Relaxed point defects in WMoO6 (Amm2)

Each is one defect in a periodic cell, named by the atoms that it adds and removes. Nearby atoms may have rearranged, and its site needn't be the most stable one. Unless it was free, the lattice is the bulk crystal's, which may come from another functional.

Ta in place of one Mo atom (Mo7O48TaW8, charge +1), loosely relaxed in r2SCAN:
64
Lattice="-7.3635 5.5122 -5.5589 -7.3635 5.5122 5.5589 7.3635 5.5122 -5.5589" pbc="T T T"
O -0.022 9.624 -9.549
O 2.004 8.425 -8.206
O -1.817 8.272 -7.986
Mo -3.687 8.369 -7.658
Mo 3.674 8.233 -7.453
Mo -3.687 13.638 -7.549
O 0.192 6.902 -6.784
O 0.082 9.658 -6.742
O -3.683 9.712 -6.607
O 3.662 6.845 -6.432
O -3.687 7.074 -6.416
O -3.68 12.36 -6.424
W 0.006 10.995 -5.578
O -1.757 5.549 -5.347
O -5.611 5.606 -5.256
O 5.48 5.444 -5.213
Ta -3.685 5.545 -5.211
O -5.523 10.936 -5.209
O -1.844 10.931 -5.204
O 1.873 5.495 -5.117
Mo 3.686 5.474 -4.777
Mo -3.686 10.905 -4.744
O 0.001 4.113 -3.987
O -7.464 6.904 -3.962
O 0.003 6.908 -3.965
O -7.385 9.587 -3.94
O 0.023 9.589 -3.942
O -7.31 12.444 -3.946
O 3.692 4.062 -3.751
O -3.689 9.473 -3.778
O -3.619 6.734 -3.58
O 3.733 6.777 -3.621
O -3.685 12.175 -3.6
O -3.645 5.268 -3.292
W -7.359 8.231 -2.809
W -0.021 8.235 -2.809
W -7.324 13.814 -2.836
O -2.005 2.894 -2.628
O 1.818 2.77 -2.439
O -5.53 8.179 -2.448
O 1.877 8.195 -2.404
O -1.836 8.26 -2.389
O -9.24 8.263 -2.346
Mo -3.691 8.206 -1.967
O -0.164 1.388 -1.225
O -0.084 4.14 -1.179
O -7.384 6.836 -1.153
O 0.008 6.833 -1.158
O -7.285 9.685 -1.218
O 0.02 9.688 -1.215
O -3.735 9.601 -0.945
O -3.679 6.914 -0.842
O -3.688 3.991 -0.738
O -11.097 9.475 -0.748
W -7.307 11.047 -0.102
W -0.045 11.048 -0.098
W -0.014 5.482 -0.021
O -5.513 5.52 0.409
O -1.855 5.511 0.412
Mo -3.686 5.482 0.869
O -7.421 6.933 1.613
O -3.681 6.836 1.937
O -3.689 4.171 1.986
W -7.414 8.303 2.724

Ta in place of one Mo atom (Mo7O48TaW8, charge +3), loosely relaxed in r2SCAN:
64
Lattice="-7.3635 5.5122 -5.5589 -7.3635 5.5122 5.5589 7.3635 5.5122 -5.5589" pbc="T T T"
O -0.057 9.626 -9.544
O 1.977 8.464 -8.188
O -1.843 8.299 -7.989
Mo -3.682 8.421 -7.671
Mo -3.682 13.597 -7.633
Mo 3.677 8.258 -7.455
O 0.102 6.883 -6.773
O 0.055 9.656 -6.718
O -3.678 9.713 -6.57
O 3.671 6.856 -6.469
O -3.686 12.366 -6.467
O -3.677 7.05 -6.425
W 0.007 11.01 -5.57
Ta -3.681 5.514 -5.373
O -5.598 5.525 -5.186
O -1.766 5.526 -5.188
O 1.877 5.492 -5.195
O 5.483 5.496 -5.198
O -5.521 10.98 -5.211
O -1.847 10.987 -5.209
Mo 3.681 5.496 -4.805
Mo -3.686 10.971 -4.727
O 0.048 4.121 -3.974
O -7.434 6.901 -3.971
O 0.071 6.905 -3.978
O -7.359 9.589 -3.917
O -0.008 9.585 -3.928
O -7.313 12.453 -3.935
O 3.677 4.107 -3.746
O 3.682 6.835 -3.687
O -3.68 9.578 -3.721
O -3.687 12.289 -3.629
O -3.677 6.452 -3.444
O -3.683 5.111 -3.305
W -0.042 2.8 -2.821
W -7.348 8.22 -2.81
W -0.014 8.22 -2.815
W -7.326 13.823 -2.826
O -1.982 2.946 -2.617
O -5.447 8.127 -2.54
O -1.914 8.13 -2.541
O 1.84 2.786 -2.425
O -9.225 8.212 -2.398
O 1.86 8.212 -2.401
Mo -3.68 8.245 -1.914
O -0.103 1.366 -1.213
O -0.065 4.134 -1.151
O -7.337 6.848 -1.157
O -0.026 6.837 -1.167
O -7.304 9.659 -1.208
O -0.062 9.656 -1.209
O -3.676 9.658 -0.944
O -3.673 6.979 -0.758
O -11.05 9.491 -0.849
O -3.689 4.002 -0.73
W -7.314 11.028 -0.089
W -0.05 11.025 -0.088
W -0.016 5.494 -0.012
O -5.515 5.513 0.422
O -1.852 5.507 0.422
Mo -3.685 5.491 0.893
O -7.421 6.941 1.63
O -3.683 4.157 1.981
O -3.68 6.824 1.981

Ta in place of one Mo atom (Mo7O48TaW8, charge +2, atomic moments summing to 0.9 μB), loosely relaxed in r2SCAN:
64
Lattice="-7.3635 5.5122 -5.5589 -7.3635 5.5122 5.5589 7.3635 5.5122 -5.5589" pbc="T T T"
O -0.053 9.613 -9.545
O 2.003 8.446 -8.222
O -1.835 8.274 -8.002
Mo -3.69 8.393 -7.715
Mo -3.686 13.587 -7.627
Mo 3.669 8.222 -7.463
O 0.13 6.889 -6.763
O 0.072 9.654 -6.743
O -3.683 9.655 -6.58
O -3.697 6.976 -6.522
O -3.679 12.348 -6.465
O 3.659 6.834 -6.448
W 0.003 10.996 -5.584
Ta -3.692 5.513 -5.376
O -1.779 5.491 -5.227
O 5.492 5.453 -5.229
O -5.516 10.946 -5.229
O -1.853 10.938 -5.22
O 1.865 5.526 -5.109
O -5.592 5.558 -5.125
Mo 3.688 5.495 -4.812
Mo -3.688 10.919 -4.741
O 0.028 4.109 -3.974
O -7.471 6.907 -3.953
O -0.009 6.913 -3.962
O -7.366 9.59 -3.929
O 0.012 9.592 -3.932
O -7.304 12.44 -3.94
O 3.691 4.1 -3.753
O -3.694 9.496 -3.761
O 3.756 6.82 -3.672
O -3.629 6.663 -3.557
O -3.688 12.198 -3.608
O -3.645 5.346 -3.258
W -7.352 8.233 -2.804
W -0.026 8.237 -2.806
W -7.324 13.808 -2.833
O -2.009 2.918 -2.638
O 1.833 2.777 -2.456
O -5.49 8.156 -2.489
O -1.875 8.25 -2.422
O 1.873 8.171 -2.437
O -9.232 8.264 -2.356
Mo -3.695 8.275 -1.931
O -0.097 1.376 -1.203
O -0.077 4.128 -1.171
O -7.374 6.844 -1.154
O -0.007 6.833 -1.165
O -7.279 9.681 -1.196
O 0.042 9.679 -1.198
O -3.748 9.664 -0.919
O -3.697 3.99 -0.762
O -3.676 6.962 -0.83
O -11.122 9.473 -0.827
W -7.316 11.038 -0.073
W -0.031 11.035 -0.072
W -0.013 5.481 -0.025
O -5.517 5.518 0.391
O -1.854 5.502 0.393
Mo -3.688 5.481 0.853
O -7.434 6.929 1.625
O -3.682 6.846 1.901
O -3.691 4.172 1.97
W -7.422 8.298 2.731

Ta in place of one Mo atom (Mo17O108TaW18, charge -1), loosely relaxed in r2SCAN:
144
Lattice="-7.3635 8.2683 -8.3383 -7.3635 8.2683 8.3383 7.3635 8.2683 -8.3383" pbc="T T T"
O -0.032 15.126 -15.064
O -1.859 13.777 -13.532
O 1.816 13.773 -13.508
O -0.031 12.373 -12.275
O -0.011 15.186 -12.273
O -3.68 12.437 -12.01
O -3.682 15.13 -12.009
O -3.681 17.947 -12.007
O -3.684 20.639 -12.01
W -0.004 16.537 -11.136
O -1.856 11.019 -10.759
O 1.852 11.05 -10.796
O -1.852 16.537 -10.747
Mo -3.681 11.029 -10.312
Mo 3.683 11.057 -10.346
Mo -3.682 16.537 -10.311
O 0.024 9.629 -9.522
O 0 12.423 -9.5
O -0.002 15.131 -9.493
O 3.684 9.712 -9.265
O 3.681 12.393 -9.256
O -3.678 9.685 -9.232
O -3.683 12.374 -9.235
O -3.681 15.194 -9.233
O -3.682 17.882 -9.234
W -0.001 13.774 -8.361
O -5.583 8.276 -7.984
O -1.781 8.264 -7.985
O 1.874 8.271 -8.003
O 5.49 8.267 -8.003
O -5.513 13.78 -7.982
O -1.85 13.779 -7.983
O 1.852 13.782 -7.985
O -5.514 19.295 -7.983
Ta -3.682 8.269 -7.525
Mo 3.681 8.269 -7.538
Mo -3.682 13.782 -7.532
Mo -3.682 19.292 -7.531
O 0.037 6.857 -6.726
O -7.401 9.679 -6.725
O 0.032 9.679 -6.725
O -7.366 12.387 -6.72
O 0.002 12.387 -6.721
O -7.366 15.183 -6.721
O 0.002 15.183 -6.721
O -7.367 17.891 -6.721
O -7.366 20.686 -6.72
O 3.681 6.924 -6.458
O 3.682 9.615 -6.459
O -3.681 12.452 -6.452
O -3.682 15.133 -6.46
O -3.681 17.941 -6.46
O -3.683 20.622 -6.452
O -3.685 6.848 -6.38
O -3.678 9.692 -6.381
W -7.368 11.027 -5.586
W 0.003 11.027 -5.587
W -7.365 16.537 -5.585
W -7.366 22.047 -5.587
O -1.817 5.509 -5.175
O 1.86 5.507 -5.191
O -9.224 11.032 -5.191
O -5.547 11.028 -5.173
O -1.816 11.033 -5.169
O 1.86 11.03 -5.193
O -9.217 16.537 -5.208
O -5.515 16.537 -5.209
O -1.849 16.537 -5.209
Mo 3.682 5.517 -4.75
Mo -3.681 5.58 -4.783
Mo -3.682 10.957 -4.784
Mo -3.682 16.537 -4.763
Mo 3.681 11.021 -4.749
O 0.028 4.105 -3.937
O 0.012 6.917 -3.934
O -7.377 9.619 -3.934
O 0.012 9.618 -3.935
O -7.393 12.432 -3.935
O 0.031 12.432 -3.936
O -7.369 15.138 -3.948
O 0.003 15.139 -3.948
O -7.367 17.935 -3.948
O -3.678 4.189 -3.723
O -3.685 12.349 -3.724
O -11.045 15.198 -3.675
O -3.681 15.195 -3.687
O -11.046 17.879 -3.677
O -3.682 17.88 -3.688
O -3.682 6.87 -3.642
O -3.68 9.668 -3.642
W 0.004 8.269 -2.798
W -7.367 13.788 -2.806
W 0.003 13.788 -2.806
W -7.366 19.287 -2.807
O -1.851 2.781 -2.457
O -5.512 13.757 -2.457
O -1.852 13.756 -2.457
O 1.857 2.749 -2.42
O -5.519 8.269 -2.409
O -1.845 8.269 -2.409
O 1.852 8.269 -2.409
O -9.22 13.789 -2.418
O 1.856 13.788 -2.42
Mo -3.682 8.268 -1.967
Mo -3.682 13.748 -2.007
Mo -11.046 13.778 -1.972
O -0.029 1.36 -1.185
O 0.002 4.154 -1.161
O 0.002 6.863 -1.154
O -7.366 9.674 -1.153
O 0.002 9.674 -1.153
O -7.366 12.382 -1.161
O 0 12.382 -1.161
O -7.335 15.176 -1.183
O -0.023 15.175 -1.182
O -3.68 6.928 -0.883
O -3.682 9.609 -0.883
O -11.045 12.435 -0.893
O -3.681 12.414 -0.916
O -11.049 15.123 -0.894
O -3.683 15.094 -0.927
W 0.001 5.506 -0.022
W -7.365 11.032 -0.022
W 0 11.032 -0.022
W -7.355 16.537 -0.047
W -0.009 16.538 -0.047
O -1.851 5.512 0.353
O -9.214 11.026 0.356
O -5.512 11.025 0.353
O -1.852 11.025 0.353
Mo -3.682 5.512 0.802
Mo -3.682 11.026 0.802
O -7.363 9.622 1.617
O -7.361 12.418 1.618
O -3.681 4.168 1.877
O -3.683 6.853 1.884
O -3.681 9.685 1.886
O -3.682 12.371 1.876
W -7.363 8.269 2.753
W -7.36 13.779 2.752
O -5.51 8.269 3.13
Mo -3.682 8.269 3.582
O -7.359 9.667 4.39
W -7.361 11.019 5.531

Ta in place of one Mo atom (Mo17O108TaW18, atomic moments summing to 0.8 μB), relaxed in r2SCAN:
144
Lattice="-7.3635 8.2683 -8.3383 -7.3635 8.2683 8.3383 7.3635 8.2683 -8.3383" pbc="T T T"
O -0.033 15.13 -15.065
O -1.859 13.778 -13.535
O 1.823 13.779 -13.515
O -0.024 12.381 -12.277
O -0.01 15.186 -12.276
O -3.679 12.432 -12.005
O -3.682 15.124 -12.011
O -3.68 17.953 -12.011
O -3.684 20.645 -12.005
O -1.855 11.019 -10.755
O 1.85 11.045 -10.787
O -1.852 16.538 -10.755
Mo -3.681 11.024 -10.31
Mo 3.683 11.049 -10.34
Mo -3.681 16.536 -10.309
O 0.017 9.626 -9.512
O 0 12.424 -9.498
O -0.001 15.133 -9.497
O 3.685 9.705 -9.256
O 3.682 12.386 -9.255
O -3.678 9.673 -9.228
O -3.682 12.364 -9.232
O -3.68 15.193 -9.233
O -3.682 17.882 -9.235
W -0.001 13.78 -8.363
O 1.871 8.273 -7.997
O 5.494 8.267 -7.997
O -5.514 13.78 -7.981
O -1.849 13.779 -7.981
O 1.851 13.779 -7.983
O -5.514 19.296 -7.984
O -5.583 8.279 -7.947
O -1.78 8.268 -7.948
Ta -3.682 8.265 -7.537
Mo 3.682 8.27 -7.532
Mo -3.681 13.786 -7.528
Mo -3.682 19.287 -7.528
O 0.038 6.862 -6.726
O -7.401 9.675 -6.726
O 0.033 9.675 -6.726
O -7.366 12.381 -6.715
O 0.002 12.382 -6.716
O -7.365 15.183 -6.719
O 0.002 15.184 -6.719
O -7.366 17.892 -6.72
O -7.366 20.691 -6.716
O 3.681 6.927 -6.455
O 3.682 9.615 -6.455
O -3.682 15.137 -6.458
O -3.681 17.939 -6.457
O -3.684 6.846 -6.383
O -3.678 9.703 -6.386
O -3.681 12.457 -6.446
O -3.683 20.619 -6.449
W -7.373 11.026 -5.583
W 0.009 11.027 -5.583
W -7.365 16.539 -5.586
W -7.37 22.048 -5.585
O -1.823 5.515 -5.182
O 1.86 5.508 -5.194
O -9.223 11.032 -5.194
O -5.539 11.02 -5.182
O -1.824 11.026 -5.178
O 1.859 11.03 -5.196
O -9.216 16.537 -5.202
O -5.517 16.537 -5.201
O -1.847 16.537 -5.201
Mo -3.681 5.569 -4.778
Mo -3.682 10.969 -4.777
Mo -3.682 16.537 -4.758
Mo 3.682 5.509 -4.746
Mo 3.682 11.029 -4.747
O 0.022 4.113 -3.939
O 0.011 6.917 -3.937
O -7.375 9.622 -3.938
O 0.01 9.621 -3.939
O -7.382 12.423 -3.938
O 0.022 12.424 -3.939
O -7.369 15.132 -3.941
O 0.003 15.132 -3.941
O -7.367 17.941 -3.941
O -3.678 4.176 -3.721
O -3.685 12.365 -3.72
O -11.045 15.196 -3.671
O -3.681 15.195 -3.68
O -11.046 17.879 -3.673
O -3.682 17.88 -3.682
O -3.682 6.859 -3.641
O -3.68 9.68 -3.642
W -7.366 8.27 -2.802
W 0.003 8.269 -2.801
W -7.366 13.781 -2.805
W 0.002 13.781 -2.805
W -7.365 19.295 -2.806
O 1.855 2.749 -2.415
O -1.849 2.777 -2.449
O -5.515 8.271 -2.415
O -1.848 8.27 -2.415
O 1.852 8.27 -2.416
O -9.219 13.789 -2.416
O -5.515 13.763 -2.449
O -1.849 13.763 -2.449
O 1.855 13.787 -2.418
Mo -3.681 8.267 -1.96
Mo -11.045 13.783 -1.972
Mo -3.683 13.759 -2.001
O -0.022 1.357 -1.176
O 0.002 4.155 -1.159
O 0.001 6.865 -1.158
O -7.365 9.674 -1.157
O 0.001 9.674 -1.157
O -7.366 12.383 -1.161
O 0 12.383 -1.161
O -7.345 15.177 -1.174
O -0.011 15.176 -1.173
O -3.68 6.928 -0.879
O -3.683 9.61 -0.882
O -11.044 12.446 -0.894
O -3.681 12.424 -0.916
O -11.049 15.136 -0.89
O -3.683 15.104 -0.918
W 0.001 5.511 -0.024
W -7.365 11.029 -0.024
W 0.001 11.029 -0.024
W -7.345 16.537 -0.039
W -0.018 16.538 -0.04
O -1.85 5.51 0.356
O -9.214 11.027 0.355
O -5.513 11.028 0.354
O -1.852 11.028 0.354
Mo -3.681 5.512 0.806
Mo -3.682 11.024 0.806
O -7.363 9.624 1.618
O -7.36 12.423 1.622
O -3.68 4.165 1.88
O -3.683 6.852 1.889
O -3.681 9.686 1.889
O -3.682 12.373 1.878
W -7.363 8.271 2.752
W -7.356 13.78 2.754
O -5.511 8.269 3.136
Mo -3.682 8.269 3.586
O -7.358 9.673 4.396
W -7.361 11.026 5.532
